Relaxed structures from a DFT study of the ligand transfer Cl* + Hacac → acac* + HCl, which hands acac to a top Hf atom (originally bonded to 4 O and 3 Cl) on chlorinated monoclinic HfO2(-111), with 9.2 Cl per nm²

They can include metastable forms and reference structures, such as a clean host or a free molecule. Learned potentials proposed many of the starting structures, and made any amorphous part.

A slab (C5Cl24H8Hf36O62), relaxed in r2SCAN+rVV10 with the first 42 atoms held:
135
Lattice="11.8704 0 0 -4.9449 11.0328 0 0 0 30" pbc="T T F"
Cl 4.511 2.11 6
Cl -1.092 5.788 6.001
Cl 5.171 9.465 6
Cl -0.351 2.509 6.469
Cl 5.913 6.187 6.468
Cl 0.31 9.863 6.469
Cl 7.944 3.608 6.684
Cl 2.34 7.286 6.684
Cl -3.265 10.963 6.684
Cl 7.888 0.628 6.99
Cl 2.283 4.305 6.99
Cl -3.322 7.982 6.99
O 10.39 0.469 8.192
Hf 9.594 2.335 8.177
O 4.785 4.146 8.191
Hf 3.989 6.012 8.177
O -0.821 7.824 8.192
Hf -1.616 9.69 8.177
Hf 3.752 2.41 8.281
Hf -1.853 6.087 8.281
Hf 4.413 9.765 8.281
O 4.139 0.48 8.472
O -1.466 4.158 8.473
O 4.799 7.835 8.473
Hf 6.124 0.074 8.667
Hf 0.519 3.752 8.666
Hf 6.784 7.429 8.666
O 1.78 2.051 8.759
O 8.045 5.729 8.76
O 2.44 9.406 8.759
Hf 0.452 0.42 8.874
Hf 6.717 4.098 8.874
Hf 1.112 7.775 8.874
O 5.896 2.092 9.122
O 0.29 5.77 9.121
O 6.556 9.447 9.121
O -0.585 2.196 9.509
O 5.681 5.873 9.509
O 0.076 9.551 9.509
O 8.383 2.891 9.671
O 2.777 6.569 9.671
O -2.828 10.246 9.671
O 3.76 2.921 10.389
O -1.845 6.599 10.388
O 4.419 10.276 10.388
O 6.624 0.19 10.748
O 1.019 3.867 10.747
O 7.284 7.546 10.747
O 0.23 0.29 10.985
O 6.495 3.966 10.986
O 0.889 7.644 10.985
Hf 5.439 2.032 11.284
Hf -0.166 5.709 11.283
Hf 6.097 9.388 11.284
O 4.193 0.409 11.451
O -1.413 4.087 11.451
O 4.852 7.764 11.451
Hf -0.273 2.315 11.622
Hf 5.991 5.993 11.624
Hf 0.388 9.67 11.623
Hf 8.527 3.477 11.667
Hf 2.922 7.154 11.668
Hf -2.682 10.833 11.667
O 9.672 1.692 11.826
O 4.067 5.368 11.829
O -1.538 9.047 11.828
Hf 8.43 0.062 11.982
Hf 2.823 3.739 11.981
Hf -2.782 7.418 11.979
O 1.756 1.82 12.296
O 8.02 5.498 12.294
O 2.415 9.173 12.296
O 7.238 1.908 12.518
O 1.633 5.585 12.516
O -3.971 9.265 12.514
O 4.498 2.844 12.885
O -1.108 6.522 12.883
O 5.156 10.199 12.883
O -0.119 2.91 13.64
O 6.139 6.579 13.645
O 0.536 10.256 13.643
O 8.843 3.586 13.75
O -2.363 10.941 13.749
O 3.241 7.26 13.751
O 7.973 -0.001 14.143
O 2.373 3.679 14.146
O -3.236 7.356 14.142
Hf 1.547 1.677 14.414
Hf 7.814 5.355 14.408
Hf 2.207 9.031 14.413
O 0.209 0.062 14.5
O 6.474 3.734 14.511
O 0.867 7.412 14.505
Hf 7.734 2.019 14.574
Hf 2.129 5.7 14.574
Hf -3.48 9.379 14.568
O 9.72 1.623 14.797
O 4.114 5.299 14.82
O -1.496 8.975 14.813
Hf 4.502 3.368 14.986
Hf -1.104 7.046 14.983
Hf 5.16 10.723 14.993
O 3.463 1.63 15.116
Hf -1.352 3.442 15.133
O -2.14 5.306 15.11
Hf 4.913 7.123 15.145
O 4.124 8.982 15.11
Hf -0.696 10.798 15.137
Cl 5.984 1.466 16.266
Cl 0.378 5.142 16.266
Cl 6.643 8.833 16.254
Cl 0.304 2.159 16.606
Cl 6.594 5.855 16.605
Cl 0.966 9.518 16.609
Cl 8.592 3.262 16.811
Cl 2.972 6.935 16.803
Cl -2.62 10.617 16.806
Cl 9.331 0 17.262
Cl 3.787 3.658 17.296
Cl -1.835 7.328 17.288
H 4.905 5.676 19.042
H 5.692 9.119 19.021
O 5.172 8.235 19.083
O 6.958 9.96 19.22
H -2.041 9.036 19.545
C 6.012 7.39 19.652
C 7.714 9.119 19.762
C 5.446 6.043 19.916
C 7.287 7.772 19.986
H -2.665 10.606 20.103
H 6.221 5.331 20.193
C -2.777 9.528 20.187
H 7.957 7.059 20.444
H 4.721 6.113 20.731
H -2.578 9.206 21.211

A slab (C5Cl24H8Hf36O62), relaxed in r2SCAN+rVV10 with the first 42 atoms held:
135
Lattice="11.8704 0 0 -4.9449 11.0328 0 0 0 30" pbc="T T F"
Cl 4.511 2.11 6
Cl -1.092 5.788 6.001
Cl 5.171 9.465 6
Cl -0.351 2.509 6.469
Cl 5.913 6.187 6.468
Cl 0.31 9.863 6.469
Cl 7.944 3.608 6.684
Cl 2.34 7.286 6.684
Cl -3.265 10.963 6.684
Cl 7.888 0.628 6.99
Cl 2.283 4.305 6.99
Cl -3.322 7.982 6.99
O 10.39 0.469 8.192
Hf 9.594 2.335 8.177
O 4.785 4.146 8.191
Hf 3.989 6.012 8.177
O -0.821 7.824 8.192
Hf -1.616 9.69 8.177
Hf 3.752 2.41 8.281
Hf -1.853 6.087 8.281
Hf 4.413 9.765 8.281
O 4.139 0.48 8.472
O -1.466 4.158 8.473
O 4.799 7.835 8.473
Hf 6.124 0.074 8.667
Hf 0.519 3.752 8.666
Hf 6.784 7.429 8.666
O 1.78 2.051 8.759
O 8.045 5.729 8.76
O 2.44 9.406 8.759
Hf 0.452 0.42 8.874
Hf 6.717 4.098 8.874
Hf 1.112 7.775 8.874
O 5.896 2.092 9.122
O 0.29 5.77 9.121
O 6.556 9.447 9.121
O -0.585 2.196 9.509
O 5.681 5.873 9.509
O 0.076 9.551 9.509
O 8.383 2.891 9.671
O 2.777 6.569 9.671
O -2.828 10.246 9.671
O 3.759 2.921 10.388
O -1.844 6.598 10.388
O 4.42 10.277 10.389
O 6.624 0.19 10.748
O 1.019 3.868 10.748
O 7.284 7.546 10.747
O 0.23 0.289 10.985
O 6.495 3.966 10.985
O 0.89 7.644 10.986
Hf 5.438 2.033 11.283
Hf -0.165 5.709 11.284
Hf 6.097 9.388 11.284
O 4.851 7.765 11.45
O 4.192 0.409 11.452
O -1.413 4.087 11.451
Hf -0.273 2.315 11.622
Hf 5.991 5.994 11.624
Hf 0.388 9.67 11.623
Hf 8.528 3.476 11.666
Hf 2.922 7.154 11.669
Hf -2.682 10.833 11.666
O 9.672 1.691 11.829
O 4.067 5.37 11.826
O -1.538 9.046 11.83
Hf 8.429 0.06 11.983
Hf 2.824 3.741 11.982
Hf -2.781 7.417 11.978
O 1.755 1.819 12.296
O 8.02 5.497 12.291
O 2.415 9.175 12.297
O 7.239 1.906 12.517
O 1.634 5.587 12.517
O -3.973 9.264 12.514
O 4.497 2.846 12.881
O -1.108 6.52 12.884
O 5.157 10.198 12.885
O -0.123 2.905 13.642
O 6.14 6.585 13.642
O 0.537 10.258 13.644
O -2.365 10.938 13.749
O 8.845 3.584 13.751
O 3.241 7.264 13.752
O 7.975 -0.001 14.149
O 2.37 3.679 14.144
O -3.232 7.357 14.14
Hf 1.55 1.678 14.411
Hf 7.81 5.356 14.406
Hf 2.21 9.03 14.415
O 0.208 0.061 14.507
O 6.475 3.731 14.505
O 0.865 7.413 14.507
Hf 7.73 2.021 14.571
Hf 2.13 5.7 14.577
Hf -3.48 9.378 14.564
O 9.715 1.622 14.812
O 4.115 5.3 14.802
O -1.497 8.977 14.822
Hf 4.5 3.37 14.99
Hf -1.107 7.045 14.987
Hf 5.161 10.723 14.994
O 3.47 1.626 15.103
Hf -1.354 3.444 15.134
O -2.146 5.306 15.115
Hf 4.913 7.12 15.149
O 4.125 8.984 15.121
Hf -0.691 10.797 15.136
Cl 5.986 1.471 16.272
Cl 0.372 5.147 16.265
Cl 6.651 8.817 16.253
Cl 0.314 2.171 16.605
Cl 6.594 5.837 16.588
Cl 0.974 9.523 16.61
Cl 8.599 3.258 16.822
Cl 2.975 6.929 16.802
Cl -2.621 10.627 16.812
Cl 3.749 3.662 17.27
Cl -1.833 7.336 17.295
Cl 4.462 11.021 17.295
O 5.474 7.53 19.105
H -3.655 9.045 19.081
H 6.583 9.779 19.156
H 5.275 6.009 19.357
C 6.64 7.676 19.547
C 7.253 9.044 19.599
H 7.556 3.341 19.72
O 5.613 5.098 19.664
C 6.854 5.31 20.049
C 7.408 6.565 20.013
H 8.427 6.712 20.34
C 7.568 4.093 20.512
H 7.455 9.316 20.638
H 8.596 4.313 20.788
H 7.043 3.661 21.367

A slab (C5Cl24H8Hf36O62), relaxed in r2SCAN+rVV10 with the first 42 atoms held:
135
Lattice="11.8704 0 0 -4.9449 11.0328 0 0 0 30" pbc="T T F"
Cl 4.511 2.11 6
Cl -1.092 5.788 6.001
Cl 5.171 9.465 6
Cl -0.351 2.509 6.469
Cl 5.913 6.187 6.468
Cl 0.31 9.863 6.469
Cl 7.944 3.608 6.684
Cl 2.34 7.286 6.684
Cl -3.265 10.963 6.684
Cl 7.888 0.628 6.99
Cl 2.283 4.305 6.99
Cl -3.322 7.982 6.99
O 10.39 0.469 8.192
Hf 9.594 2.335 8.177
O 4.785 4.146 8.191
Hf 3.989 6.012 8.177
O -0.821 7.824 8.192
Hf -1.616 9.69 8.177
Hf 3.752 2.41 8.281
Hf -1.853 6.087 8.281
Hf 4.413 9.765 8.281
O 4.139 0.48 8.472
O -1.466 4.158 8.473
O 4.799 7.835 8.473
Hf 6.124 0.074 8.667
Hf 0.519 3.752 8.666
Hf 6.784 7.429 8.666
O 1.78 2.051 8.759
O 8.045 5.729 8.76
O 2.44 9.406 8.759
Hf 0.452 0.42 8.874
Hf 6.717 4.098 8.874
Hf 1.112 7.775 8.874
O 5.896 2.092 9.122
O 0.29 5.77 9.121
O 6.556 9.447 9.121
O -0.585 2.196 9.509
O 5.681 5.873 9.509
O 0.076 9.551 9.509
O 8.383 2.891 9.671
O 2.777 6.569 9.671
O -2.828 10.246 9.671
O 3.76 2.921 10.388
O -1.846 6.599 10.388
O 4.42 10.277 10.389
O 6.624 0.19 10.748
O 1.019 3.868 10.747
O 7.284 7.546 10.747
O 0.229 0.289 10.985
O 6.495 3.966 10.985
O 0.89 7.645 10.985
Hf 5.439 2.032 11.283
Hf -0.167 5.71 11.283
Hf 6.099 9.387 11.284
O 4.852 7.765 11.448
O 4.192 0.409 11.452
O -1.414 4.087 11.451
Hf -0.273 2.315 11.622
Hf 5.992 5.994 11.623
Hf 0.387 9.67 11.623
Hf 8.527 3.477 11.667
Hf 2.923 7.155 11.667
Hf -2.683 10.832 11.667
O 9.673 1.691 11.828
O 4.067 5.369 11.829
O -1.538 9.047 11.83
Hf 8.429 0.062 11.982
Hf 2.824 3.74 11.98
Hf -2.781 7.417 11.982
O 1.755 1.819 12.295
O 8.019 5.498 12.294
O 2.415 9.175 12.295
O 7.239 1.907 12.517
O 1.634 5.588 12.514
O -3.972 9.263 12.517
O 4.497 2.844 12.882
O -1.108 6.52 12.883
O 5.155 10.195 12.886
O -0.122 2.905 13.642
O 6.14 6.587 13.641
O 0.537 10.258 13.644
O 3.243 7.265 13.75
O 8.845 3.585 13.75
O -2.366 10.94 13.751
O 7.975 -0.001 14.147
O 2.372 3.679 14.142
O -3.234 7.357 14.146
Hf 1.547 1.679 14.41
Hf 7.812 5.356 14.412
Hf 2.21 9.031 14.411
O 0.208 0.06 14.506
O 6.474 3.733 14.503
O 0.867 7.415 14.506
Hf 7.733 2.021 14.574
Hf 2.129 5.701 14.569
Hf -3.481 9.377 14.573
O 9.718 1.621 14.804
O 4.115 5.301 14.809
O -1.496 8.978 14.814
Hf 4.501 3.37 14.986
Hf -1.105 7.047 14.991
Hf 5.161 10.722 14.991
O 3.465 1.629 15.109
Hf -1.356 3.443 15.135
O -2.142 5.308 15.114
Hf 4.917 7.121 15.146
O 4.122 8.983 15.128
Hf -0.694 10.799 15.136
Cl 5.981 1.473 16.27
Cl 0.379 5.137 16.258
Cl 6.647 8.829 16.271
Cl 0.31 2.162 16.606
Cl 6.589 5.844 16.594
Cl 0.979 9.526 16.609
Cl 8.59 3.261 16.808
Cl 2.966 6.923 16.797
Cl -2.614 10.617 16.816
Cl 9.38 0.005 17.285
Cl 3.755 3.663 17.28
Cl -1.795 7.343 17.294
H 3.154 9.067 18.915
O 5.336 7.669 19.194
H 5.83 6.765 19.264
O 5.944 5.322 19.655
C 4.194 7.457 19.821
C 3.301 8.638 19.908
C 4.836 5.151 20.214
C 3.896 6.221 20.338
H 2.34 8.38 20.348
H 3.517 3.477 20.412
H 5.254 3.081 20.504
H 3.781 9.413 20.511
C 4.492 3.805 20.778
H 2.949 6.061 20.833
H 4.424 3.869 21.867

A slab (C5Cl23H7Hf36O62), relaxed in r2SCAN+rVV10 with the first 42 atoms held:
133
Lattice="11.8704 0 0 -4.9449 11.0328 0 0 0 30" pbc="T T F"
Cl 4.511 2.11 6
Cl -1.092 5.788 6.001
Cl 5.171 9.465 6
Cl -0.351 2.509 6.469
Cl 5.913 6.187 6.468
Cl 0.31 9.863 6.469
Cl 7.944 3.608 6.684
Cl 2.34 7.286 6.684
Cl -3.265 10.963 6.684
Cl 7.888 0.628 6.99
Cl 2.283 4.305 6.99
Cl -3.322 7.982 6.99
O 10.39 0.469 8.192
Hf 9.594 2.335 8.177
O 4.785 4.146 8.191
Hf 3.989 6.012 8.177
O -0.821 7.824 8.192
Hf -1.616 9.69 8.177
Hf 3.752 2.41 8.281
Hf -1.853 6.087 8.281
Hf 4.413 9.765 8.281
O 4.139 0.48 8.472
O -1.466 4.158 8.473
O 4.799 7.835 8.473
Hf 6.124 0.074 8.667
Hf 0.519 3.752 8.666
Hf 6.784 7.429 8.666
O 1.78 2.051 8.759
O 8.045 5.729 8.76
O 2.44 9.406 8.759
Hf 0.452 0.42 8.874
Hf 6.717 4.098 8.874
Hf 1.112 7.775 8.874
O 5.896 2.092 9.122
O 0.29 5.77 9.121
O 6.556 9.447 9.121
O -0.585 2.196 9.509
O 5.681 5.873 9.509
O 0.076 9.551 9.509
O 8.383 2.891 9.671
O 2.777 6.569 9.671
O -2.828 10.246 9.671
O 3.756 2.936 10.396
O -1.835 6.598 10.374
O 4.422 10.273 10.388
O 6.63 0.185 10.745
O 1.018 3.868 10.747
O 7.276 7.553 10.745
O 0.23 0.295 10.982
O 6.488 3.964 10.987
O 0.89 7.641 10.986
Hf 5.429 2.043 11.289
Hf -0.149 5.702 11.28
Hf 6.097 9.383 11.277
O 4.198 0.412 11.435
O -1.415 4.085 11.454
O 4.848 7.76 11.462
Hf -0.273 2.312 11.62
Hf 5.988 6.003 11.642
Hf 0.389 9.669 11.62
Hf 8.524 3.473 11.652
Hf 2.917 7.138 11.694
Hf -2.675 10.851 11.653
O 9.668 1.682 11.816
O -1.535 9.053 11.831
O 4.071 5.368 11.866
Hf -2.779 7.418 11.948
Hf 8.425 0.057 11.974
Hf 2.818 3.75 11.998
O 1.765 1.832 12.293
O 8.023 5.502 12.252
O 2.418 9.158 12.291
O 7.229 1.896 12.511
O 1.63 5.587 12.531
O -3.962 9.284 12.481
O 4.494 2.847 12.9
O -1.104 6.52 12.863
O 5.147 10.169 12.891
O -0.117 2.886 13.628
O 0.534 10.262 13.64
O 8.808 3.56 13.73
O 6.126 6.555 13.682
O -2.325 10.968 13.739
O 3.251 7.25 13.814
O -3.216 7.375 14.091
O 3.021 11.012 14.135
O 2.407 3.715 14.175
Hf 1.549 1.689 14.409
Hf 7.781 5.356 14.37
Hf 2.206 9.036 14.396
O 0.224 0.079 14.455
O 6.452 3.718 14.526
O 0.858 7.424 14.522
Hf -3.443 9.397 14.504
Hf 7.706 1.997 14.558
Hf 2.13 5.732 14.66
O 9.697 1.578 14.764
O -1.478 8.982 14.832
Hf -1.134 7.031 14.935
Hf 4.485 3.386 15.026
Hf 5.169 10.695 14.969
O 3.461 1.644 15.149
Hf -1.414 3.419 15.078
O -2.201 5.3 15.08
O 4.097 5.341 15.067
O 4.081 8.973 15.203
Hf -0.684 10.807 15.152
Hf 4.941 7.135 15.292
Cl 0.234 5.02 16.063
Cl 6.768 8.886 16.191
Cl 5.99 1.445 16.278
Cl 0.294 2.128 16.591
Cl 6.871 5.84 16.585
Cl 1.042 9.502 16.613
O 2.411 6.54 16.675
Cl 8.639 3.165 16.824
Cl -2.56 10.624 16.843
Cl -1.75 7.315 17.285
O 4.775 7.445 17.28
Cl 4.511 11.016 17.299
Cl 3.882 3.62 17.396
C 2.246 6.578 17.959
H 1.29 4.73 18.431
H 0.174 6.11 18.368
C 4.353 7.69 18.453
C 1.176 5.791 18.656
C 3.074 7.311 18.811
H 5.637 9.257 19.049
C 5.324 8.278 19.418
H 6.213 7.644 19.46
H 1.284 5.923 19.729
H 2.783 7.399 19.846
H 4.895 8.385 20.411

A slab (C5Cl24H8Hf36O62), relaxed in r2SCAN+rVV10 with the first 42 atoms held:
135
Lattice="11.8704 0 0 -4.9449 11.0328 0 0 0 27.5" pbc="T T F"
Cl 4.511 2.11 6
Cl -1.092 5.788 6.001
Cl 5.171 9.465 6
Cl -0.351 2.509 6.469
Cl 5.913 6.187 6.468
Cl 0.31 9.863 6.469
Cl 7.944 3.608 6.684
Cl 2.34 7.286 6.684
Cl -3.265 10.963 6.684
Cl 7.888 0.628 6.99
Cl 2.283 4.305 6.99
Cl -3.322 7.982 6.99
O 10.39 0.469 8.192
Hf 9.594 2.335 8.177
O 4.785 4.146 8.191
Hf 3.989 6.012 8.177
O -0.821 7.824 8.192
Hf -1.616 9.69 8.177
Hf 3.752 2.41 8.281
Hf -1.853 6.087 8.281
Hf 4.413 9.765 8.281
O 4.139 0.48 8.472
O -1.466 4.158 8.473
O 4.799 7.835 8.473
Hf 6.124 0.074 8.667
Hf 0.519 3.752 8.666
Hf 6.784 7.429 8.666
O 1.78 2.051 8.759
O 8.045 5.729 8.76
O 2.44 9.406 8.759
Hf 0.452 0.42 8.874
Hf 6.717 4.098 8.874
Hf 1.112 7.775 8.874
O 5.896 2.092 9.122
O 0.29 5.77 9.121
O 6.556 9.447 9.121
O -0.585 2.196 9.509
O 5.681 5.873 9.509
O 0.076 9.551 9.509
O 8.383 2.891 9.671
O 2.777 6.569 9.671
O -2.828 10.246 9.671
O 3.759 2.921 10.388
O -1.844 6.599 10.389
O 4.419 10.277 10.389
O 6.624 0.19 10.748
O 1.019 3.868 10.748
O 7.284 7.547 10.746
O 0.23 0.289 10.985
O 6.494 3.966 10.984
O 0.89 7.644 10.986
Hf 5.437 2.033 11.284
Hf -0.166 5.71 11.284
Hf 6.098 9.388 11.284
O 4.851 7.766 11.449
O 4.192 0.408 11.453
O -1.413 4.087 11.451
Hf -0.273 2.315 11.623
Hf 5.992 5.993 11.62
Hf 0.387 9.67 11.624
Hf 8.528 3.476 11.667
Hf 2.922 7.155 11.667
Hf -2.683 10.831 11.668
O 9.672 1.691 11.827
O 4.066 5.37 11.826
O -1.538 9.046 11.83
Hf 8.428 0.062 11.983
Hf 2.825 3.74 11.984
Hf -2.783 7.417 11.98
O 1.755 1.818 12.297
O 8.021 5.497 12.291
O 2.415 9.176 12.297
O 7.239 1.907 12.517
O 1.633 5.586 12.518
O -3.973 9.264 12.518
O 4.496 2.844 12.883
O -1.109 6.521 12.885
O 5.157 10.2 12.885
O -0.123 2.903 13.643
O 6.144 6.587 13.635
O 0.537 10.258 13.645
O 8.845 3.585 13.749
O 3.239 7.265 13.749
O -2.366 10.938 13.753
O 7.974 0 14.147
O 2.368 3.678 14.147
O -3.233 7.357 14.144
Hf 1.548 1.678 14.412
Hf 7.812 5.355 14.407
Hf 2.21 9.031 14.415
O 0.209 0.057 14.511
O 6.473 3.732 14.501
O 0.866 7.413 14.506
Hf 7.73 2.022 14.574
Hf 2.128 5.7 14.574
Hf -3.478 9.377 14.574
O 9.716 1.621 14.806
O 4.114 5.3 14.795
O -1.494 8.978 14.819
Hf 4.501 3.37 14.996
Hf -1.106 7.046 14.985
Hf 5.161 10.724 14.988
O 3.465 1.628 15.109
Hf -1.357 3.443 15.136
O -2.143 5.307 15.113
Hf 4.914 7.118 15.134
O 4.127 8.984 15.115
Hf -0.691 10.8 15.139
Cl 5.983 1.474 16.274
Cl 0.374 5.149 16.268
Cl 6.647 8.822 16.275
Cl 0.31 2.169 16.608
Cl 6.579 5.84 16.582
Cl 0.975 9.524 16.609
Cl 8.59 3.26 16.805
Cl 2.984 6.935 16.801
Cl -2.619 10.621 16.816
Cl 3.763 3.674 17.278
Cl -1.835 7.342 17.29
Cl 4.435 11.028 17.287
H 5.009 8.774 19.024
H -2.213 5.184 19.176
H 5.513 5.294 19.405
O 6.747 4.394 19.498
O 5.052 6.209 19.457
C 7.625 5.236 19.797
C 6.017 7.053 19.765
C 7.309 6.624 19.939
C 5.577 8.465 19.904
H 9.102 3.706 20.005
C 9.045 4.792 19.994
H 6.422 9.137 20.044
H 8.084 7.337 20.181
H 4.901 8.554 20.758
H 9.455 5.203 20.919

A slab (C5Cl24H8Hf36O62), relaxed in r2SCAN+rVV10 with the first 42 atoms held:
135
Lattice="11.8704 0 0 -4.9449 11.0328 0 0 0 27.5" pbc="T T F"
Cl 4.511 2.11 6
Cl -1.092 5.788 6.001
Cl 5.171 9.465 6
Cl -0.351 2.509 6.469
Cl 5.913 6.187 6.468
Cl 0.31 9.863 6.469
Cl 7.944 3.608 6.684
Cl 2.34 7.286 6.684
Cl -3.265 10.963 6.684
Cl 7.888 0.628 6.99
Cl 2.283 4.305 6.99
Cl -3.322 7.982 6.99
O 10.39 0.469 8.192
Hf 9.594 2.335 8.177
O 4.785 4.146 8.191
Hf 3.989 6.012 8.177
O -0.821 7.824 8.192
Hf -1.616 9.69 8.177
Hf 3.752 2.41 8.281
Hf -1.853 6.087 8.281
Hf 4.413 9.765 8.281
O 4.139 0.48 8.472
O -1.466 4.158 8.473
O 4.799 7.835 8.473
Hf 6.124 0.074 8.667
Hf 0.519 3.752 8.666
Hf 6.784 7.429 8.666
O 1.78 2.051 8.759
O 8.045 5.729 8.76
O 2.44 9.406 8.759
Hf 0.452 0.42 8.874
Hf 6.717 4.098 8.874
Hf 1.112 7.775 8.874
O 5.896 2.092 9.122
O 0.29 5.77 9.121
O 6.556 9.447 9.121
O -0.585 2.196 9.509
O 5.681 5.873 9.509
O 0.076 9.551 9.509
O 8.383 2.891 9.671
O 2.777 6.569 9.671
O -2.828 10.246 9.671
O 3.76 2.921 10.388
O -1.844 6.599 10.387
O 4.419 10.277 10.388
O 6.625 0.19 10.748
O 1.018 3.868 10.747
O 7.284 7.546 10.747
O 0.23 0.29 10.985
O 6.495 3.966 10.986
O 0.89 7.644 10.986
Hf 5.439 2.033 11.283
Hf -0.165 5.709 11.283
Hf 6.097 9.388 11.283
O 4.193 0.41 11.451
O -1.414 4.087 11.45
O 4.852 7.764 11.451
Hf -0.273 2.315 11.622
Hf 5.991 5.994 11.625
Hf 0.389 9.67 11.623
Hf 8.527 3.477 11.667
Hf 2.922 7.154 11.669
Hf -2.682 10.834 11.665
O 9.672 1.691 11.828
O 4.067 5.369 11.829
O -1.537 9.047 11.829
Hf 8.43 0.06 11.983
Hf 2.823 3.741 11.981
Hf -2.781 7.417 11.978
O 1.755 1.821 12.295
O 8.019 5.498 12.293
O 2.416 9.174 12.297
O 7.239 1.908 12.518
O 1.634 5.587 12.515
O -3.971 9.265 12.512
O 4.499 2.846 12.883
O -1.109 6.519 12.883
O 5.156 10.197 12.884
O -0.121 2.909 13.641
O 6.136 6.579 13.648
O 0.537 10.257 13.643
O -2.363 10.942 13.747
O 8.844 3.587 13.75
O 3.242 7.262 13.753
O 7.974 -0.001 14.148
O 2.373 3.68 14.144
O -3.233 7.357 14.14
Hf 1.548 1.678 14.412
Hf 7.811 5.357 14.408
Hf 2.208 9.03 14.415
O 0.209 0.063 14.501
O 6.475 3.734 14.509
O 0.864 7.413 14.503
Hf 7.734 2.02 14.571
Hf 2.128 5.701 14.575
Hf -3.479 9.38 14.562
O 9.718 1.623 14.802
O 4.113 5.299 14.819
O -1.496 8.977 14.816
Hf 4.502 3.369 14.984
Hf -1.108 7.046 14.985
Hf 5.162 10.723 14.996
O 3.466 1.629 15.109
Hf -1.354 3.443 15.134
O -2.146 5.307 15.117
O 4.121 8.984 15.122
Hf -0.693 10.798 15.135
Hf 4.91 7.123 15.154
Cl 6.653 8.82 16.244
Cl 5.985 1.468 16.267
Cl 0.373 5.143 16.263
Cl 0.309 2.165 16.605
Cl 6.591 5.843 16.605
Cl 0.969 9.523 16.609
Cl 8.595 3.255 16.816
Cl 2.959 6.93 16.796
Cl -2.623 10.625 16.805
Cl 3.769 3.647 17.287
Cl -1.825 7.338 17.294
Cl 4.448 11.029 17.285
O 5.265 8.077 18.972
H 6.171 9.326 19.052
H 4.613 5.646 19.166
O 7.052 9.784 19.298
H -2.138 9.496 19.437
C 5.976 7.24 19.581
H 6.202 5.104 19.774
C 5.429 5.869 19.849
C 7.772 8.846 19.879
C 7.283 7.573 20.046
C -2.749 9.282 20.317
H 7.894 6.828 20.533
H 5.04 5.843 20.872
H -2.255 8.513 20.907
H -2.827 10.205 20.894

A slab (C5Cl23H7Hf36O62), relaxed in r2SCAN+rVV10 with the first 42 atoms held:
133
Lattice="11.8704 0 0 -4.9449 11.0328 0 0 0 27.5" pbc="T T F"
Cl 4.511 2.11 6
Cl -1.092 5.788 6.001
Cl 5.171 9.465 6
Cl -0.351 2.509 6.469
Cl 5.913 6.187 6.468
Cl 0.31 9.863 6.469
Cl 7.944 3.608 6.684
Cl 2.34 7.286 6.684
Cl -3.265 10.963 6.684
Cl 7.888 0.628 6.99
Cl 2.283 4.305 6.99
Cl -3.322 7.982 6.99
O 10.39 0.469 8.192
Hf 9.594 2.335 8.177
O 4.785 4.146 8.191
Hf 3.989 6.012 8.177
O -0.821 7.824 8.192
Hf -1.616 9.69 8.177
Hf 3.752 2.41 8.281
Hf -1.853 6.087 8.281
Hf 4.413 9.765 8.281
O 4.139 0.48 8.472
O -1.466 4.158 8.473
O 4.799 7.835 8.473
Hf 6.124 0.074 8.667
Hf 0.519 3.752 8.666
Hf 6.784 7.429 8.666
O 1.78 2.051 8.759
O 8.045 5.729 8.76
O 2.44 9.406 8.759
Hf 0.452 0.42 8.874
Hf 6.717 4.098 8.874
Hf 1.112 7.775 8.874
O 5.896 2.092 9.122
O 0.29 5.77 9.121
O 6.556 9.447 9.121
O -0.585 2.196 9.509
O 5.681 5.873 9.509
O 0.076 9.551 9.509
O 8.383 2.891 9.671
O 2.777 6.569 9.671
O -2.828 10.246 9.671
O 3.769 2.916 10.389
O -1.845 6.618 10.362
O 4.418 10.268 10.395
O 6.632 0.188 10.749
O 1.016 3.858 10.736
O 7.275 7.56 10.753
O 0.229 0.292 10.98
O 6.487 3.957 10.995
O 0.892 7.656 10.984
Hf 5.454 2.027 11.284
Hf -0.175 5.711 11.26
Hf 6.104 9.391 11.28
O 4.2 0.412 11.443
O -1.418 4.083 11.438
O 4.859 7.764 11.464
Hf -0.279 2.311 11.617
Hf 0.397 9.67 11.641
Hf 8.527 3.469 11.658
Hf 5.978 6.005 11.668
Hf 2.925 7.173 11.677
Hf -2.673 10.847 11.653
O 9.669 1.683 11.818
O -1.533 9.06 11.843
O 4.064 5.362 11.855
Hf -2.782 7.431 11.949
Hf 8.431 0.044 11.995
Hf 2.818 3.735 11.956
O 8.022 5.508 12.243
O 1.757 1.825 12.278
O 2.421 9.178 12.319
O 7.242 1.885 12.532
O 1.621 5.584 12.458
O -3.96 9.295 12.504
O -1.136 6.503 12.841
O 4.503 2.825 12.901
O 5.165 10.194 12.891
O -0.115 2.895 13.637
O 8.848 3.561 13.74
O 6.096 6.51 13.738
O 3.235 7.249 13.748
O 0.543 10.293 13.652
O -2.34 11.003 13.757
O 2.387 3.694 14.107
O -3.217 7.379 14.103
O 3.042 10.993 14.183
Hf 1.551 1.704 14.4
Hf 7.83 5.36 14.355
O 0.789 7.453 14.356
O 0.223 0.074 14.496
O 6.486 3.732 14.516
Hf 2.077 5.732 14.485
Hf 2.221 8.997 14.459
Hf -3.468 9.403 14.543
Hf 7.747 1.998 14.572
O 9.728 1.585 14.79
O -1.503 9.013 14.822
Hf -1.127 7.067 14.936
Hf 4.515 3.397 14.961
O 4.021 5.314 14.969
Hf 5.176 10.683 14.987
Hf -1.364 3.43 15.124
O -2.114 5.298 15.069
O 4.179 8.917 15.146
Hf -0.7 10.847 15.13
O 3.422 1.705 15.263
Hf 4.921 7.049 15.413
Cl 0.378 5.057 16.181
Cl 5.993 1.505 16.27
Cl 6.731 8.857 16.276
Cl 0.317 2.121 16.616
Cl 7.119 5.868 16.579
Cl 2.492 7.127 16.6
Cl 0.894 9.612 16.617
Cl 8.692 3.151 16.858
Cl -2.578 10.602 16.856
O 4.417 3.892 16.993
Cl -1.623 7.318 17.3
Cl 4.44 10.955 17.307
O 4.903 6.803 17.484
C 4.174 3.952 18.246
H 2.777 2.352 18.292
C 4.768 6.385 18.672
H 4.394 1.917 18.809
C 3.635 2.702 18.871
C 4.391 5.081 19.041
H 4.383 8.286 19.526
C 5.009 7.414 19.729
H 6.047 7.752 19.652
H 3.347 2.84 19.91
H 4.227 4.937 20.1
H 4.824 7.04 20.732
